Relaxed surfaces of GdCoSi (Pnma)

Miller indices refer to the conventional cell with roughly a = 6.8 Å, b = 4.2 Å, c = 7.2 Å. A slab's termination, or an adsorbate's site, needn't be the most stable one. Unless it was free, the lattice is the bulk crystal's, which may come from another functional.

A (101) slab (12 Co, 12 Gd and 12 Si atoms, net moment 0.3 μB), relaxed in r2SCAN:
36
Lattice="4.2781 0 0 0 9.7392 0 0 0 28.4581" pbc="T T F"
Gd 3.209 1.358 7.833
Gd 1.07 5.975 7.759
Si 1.07 8.949 8.05
Co 3.209 4.212 8.619
Si 1.07 3.16 8.903
Co 3.209 8.439 8.949
Co 1.07 0.886 9.698
Si 3.209 6.158 9.759
Co 1.07 5.083 10.418
Si 3.209 0.23 10.754
Gd 1.07 7.901 10.837
Gd 3.209 3.275 11.038
Gd 1.07 1.317 12.547
Si 1.07 4.413 12.768
Gd 3.209 6.469 12.847
Co 3.209 9.308 13.155
Co 3.209 3.789 13.847
Si 1.07 8.27 13.87
Si 3.209 1.47 14.589
Co 1.07 5.95 14.611
Co 1.07 0.431 15.304
Gd 1.07 3.27 15.611
Si 3.209 5.326 15.69
Gd 3.209 8.422 15.911
Gd 1.07 6.464 17.42
Gd 3.209 1.839 17.622
Si 1.07 9.509 17.704
Co 3.209 4.656 18.04
Si 1.07 3.581 18.699
Co 3.209 8.853 18.76
Co 1.07 1.3 19.51
Si 3.209 6.58 19.556
Co 1.07 5.527 19.839
Si 3.209 0.79 20.408
Gd 1.07 8.381 20.625
Gd 3.209 3.764 20.699
